Relaxed structures: Pm-3m RbGeI3(110) on Pnma SrZrO3(001)

1 cell of RbGeI3(110) on 1 of SrZrO3(001), with [001] along [100]; the film is strained by +0.0% and −0.4% in the plane and +0.4% along its normal. The learned potential PET-MAD placed the film on the substrate, for up to three pairs of terminations. DFT then relaxed up to 6 Å on each side of the interface, with the rest of the substrate held and the rest of the film rigid, and the same atoms of each slab alone.

The interface (6 Ge, 18 I, 42 O, 6 Rb, 14 Sr and 14 Zr atoms), relaxed in r2SCAN+rVV10:
100
Lattice="5.8258 0 0 0 8.203 0 0 0 60.48" pbc="T T F"
O 3.854 0.058 7.902
O 1.856 3.995 8.025
O 0.119 6.17 8.578
Sr 2.794 6.202 8.859
Zr 5.497 8.143 8.927
Sr 2.951 2.092 8.951
Zr 0.204 4.144 9.016
O 5.69 2.047 9.139
O 4.084 4.371 10.101
O 1.447 8.005 10.366
O 4.395 7.757 10.491
O 1.12 4.295 10.761
O 2.854 2.05 11.456
Zr 2.958 4.105 11.842
Sr 0.147 2.05 11.851
Sr 5.743 6.191 11.856
Zr 2.89 8.201 11.856
O 2.907 6.142 12.277
O 4.588 0.313 13.087
O 4.588 3.789 13.087
O 1.675 0.313 13.523
O 1.675 3.789 13.523
O 0.107 6.152 14.33
Sr 3.091 2.051 14.715
Zr 0 0 14.75
Zr 0 4.102 14.75
Sr 2.735 6.152 14.786
O 5.718 2.051 15.171
O 4.151 4.414 15.978
O 4.151 7.89 15.978
O 1.238 4.414 16.414
O 1.238 7.89 16.414
O 2.806 2.051 17.221
Zr 2.913 0 17.641
Zr 2.913 4.102 17.641
Sr 5.648 6.152 17.606
Sr 0.178 2.051 17.677
O 3.02 6.152 18.062
O 4.588 0.313 18.869
O 4.588 3.789 18.869
O 1.675 0.313 19.305
O 1.675 3.789 19.305
O 0.107 6.152 20.112
Zr 0 0 20.532
Sr 3.091 2.051 20.497
Zr 0 4.102 20.532
Sr 2.735 6.152 20.568
O 5.718 2.051 20.953
O 4.151 4.414 21.76
O 4.151 7.89 21.76
O 1.302 7.844 22.066
O 1.214 4.322 22.257
O 3.047 2.062 23.059
Zr 2.88 0.003 23.416
Sr 5.798 2.049 23.434
Zr 2.903 4.115 23.425
Sr 5.709 6.226 23.425
O 2.892 6.139 23.787
O 1.279 0.37 24.646
O 4.726 4.029 24.571
O 4.232 0.074 24.984
O 1.852 3.808 25.261
O 0.258 6.143 25.985
Zr 0.027 4.088 26.201
Zr 0.235 0.043 26.339
Sr 2.92 6.224 26.306
Sr 3.08 1.967 26.473
O 5.626 2.067 26.454
O 1.887 0.045 27.303
O 4.208 4.333 27.513
I 4.581 7.644 28.905
I 1.372 4.104 29.113
Ge 4.327 4.661 29.306
Rb 1.595 0.344 30.811
I 4.399 2.396 31.943
I 4.297 6.391 32.506
I 1.417 0.515 34.363
Ge 4.33 0.515 34.363
Rb 1.417 4.617 34.363
I 4.33 2.566 36.432
I 4.33 6.668 36.432
Rb 1.417 0.515 38.5
I 1.417 4.617 38.5
Ge 4.33 4.617 38.5
I 4.33 2.566 40.568
I 4.33 6.668 40.568
I 1.417 0.515 42.636
Ge 4.33 0.515 42.636
Rb 1.417 4.617 42.636
I 4.33 2.566 44.704
I 4.33 6.668 44.704
Rb 1.417 0.515 46.772
I 1.417 4.617 46.772
Ge 4.33 4.617 46.772
I 4.331 2.216 48.628
I 4.33 6.442 49.005
Rb 1.427 4.553 50.494
I 1.39 0.581 51.092
Ge 4.367 1.07 51.15
I 4.35 3.377 52.576

The strained slab of Pm-3m RbGeI3(110) alone (6 Ge, 18 I and 6 Rb atoms), relaxed in r2SCAN+rVV10:
30
Lattice="5.8258 0 0 0 8.203 0 0 0 38.4" pbc="T T F"
I 4.351 7.472 7.202
I 1.354 4.712 8.638
Ge 4.375 5.178 8.62
Rb 1.409 0.455 9.264
I 4.307 2.33 10.759
I 4.311 6.319 11.131
I 1.401 0.517 12.988
Ge 4.314 0.517 12.988
Rb 1.401 4.618 12.988
I 4.314 2.568 15.056
I 4.314 6.669 15.056
Rb 1.401 0.517 17.125
I 1.401 4.618 17.125
Ge 4.314 4.618 17.125
I 4.314 2.568 19.193
I 4.314 6.669 19.193
I 1.401 0.517 21.261
Ge 4.314 0.517 21.261
Rb 1.401 4.618 21.261
I 4.314 2.568 23.329
I 4.314 6.669 23.329
Rb 1.401 0.517 25.397
I 1.401 4.618 25.397
Ge 4.314 4.618 25.397
I 4.315 2.218 27.252
I 4.314 6.444 27.63
Rb 1.411 4.554 29.119
I 1.374 0.583 29.716
Ge 4.351 1.071 29.775
I 4.334 3.378 31.201

The interface (6 Ge, 18 I, 42 O, 6 Rb, 14 Sr and 14 Zr atoms), relaxed in r2SCAN+rVV10:
100
Lattice="5.8258 0 0 0 8.203 0 0 0 60.48" pbc="T T F"
O 1.919 0.054 7.886
O 1.92 4.051 7.885
O 5.608 6.154 8.388
Sr 3.055 6.155 8.597
Sr 3.083 2.054 8.759
O 5.647 2.052 8.834
Zr 0.242 4.15 8.828
Zr 0.242 8.158 8.827
O 4.127 4.293 9.98
O 4.128 8.012 9.981
O 1.122 4.355 10.582
O 1.123 7.947 10.579
O 2.739 2.052 11.252
Zr 2.95 0.008 11.652
Sr 0.183 2.052 11.714
Zr 2.95 4.094 11.653
Sr 5.63 6.154 11.686
O 3.033 6.153 12.062
O 4.588 0.313 12.905
O 4.588 3.789 12.905
O 1.675 0.313 13.341
O 1.675 3.789 13.341
O 0.107 6.152 14.148
Sr 3.091 2.051 14.533
Zr 0 0 14.569
Zr 0 4.102 14.569
Sr 2.735 6.152 14.604
O 5.718 2.051 14.989
O 4.151 4.414 15.796
O 4.151 7.89 15.796
O 1.238 4.414 16.232
O 1.238 7.89 16.232
O 2.806 2.051 17.039
Sr 5.648 6.152 17.424
Zr 2.913 0 17.46
Sr 0.178 2.051 17.495
Zr 2.913 4.102 17.46
O 3.02 6.152 17.88
O 4.588 0.313 18.687
O 4.588 3.789 18.687
O 1.675 0.313 19.123
O 1.675 3.789 19.123
O 0.107 6.152 19.93
Sr 3.091 2.051 20.315
Zr 0 0 20.351
Zr 0 4.102 20.351
Sr 2.735 6.152 20.386
O 5.718 2.051 20.771
O 4.151 4.414 21.578
O 4.151 7.89 21.578
O 1.243 4.416 22.024
O 1.256 7.893 22.012
O 2.79 2.056 22.826
Sr 0.216 2.033 23.223
Sr 5.646 6.172 23.2
Zr 2.902 0.013 23.266
Zr 2.878 4.101 23.259
O 3.083 6.151 23.646
O 4.726 0.272 24.326
O 4.68 3.786 24.359
O 1.738 0.232 24.95
O 1.736 3.892 24.982
O 0.142 6.133 25.861
Zr 5.628 0.037 26.094
Zr 5.61 4.058 26.055
Sr 2.744 6.177 26.087
Sr 2.796 2.041 26.428
O 0.223 2.067 26.574
O 3.949 8.11 27.009
O 3.999 4.262 27.157
I 1.04 7.335 28.912
Rb 3.976 5.432 29.802
I 3.854 1.794 30.121
Ge 0.887 1.587 30.224
I 0.986 4.318 31.966
I 0.92 0.393 32.649
Rb 3.851 1.928 34.323
Ge 0.939 6.03 34.323
I 3.851 6.03 34.323
I 0.939 3.979 36.391
I 0.939 8.081 36.391
Ge 0.939 1.928 38.459
I 3.851 1.928 38.459
Rb 3.851 6.03 38.459
I 0.939 3.979 40.528
I 0.939 8.081 40.528
Rb 3.851 1.928 42.596
Ge 0.939 6.03 42.596
I 3.851 6.03 42.596
I 0.939 3.979 44.664
I 0.939 8.081 44.664
Ge 0.939 1.928 46.732
I 3.851 1.928 46.732
Rb 3.851 6.03 46.732
I 0.939 4.329 48.587
I 0.938 0.103 48.965
Rb 3.861 1.992 50.454
Ge 0.976 5.476 51.11
I 3.825 5.964 51.051
I 0.959 3.168 52.535
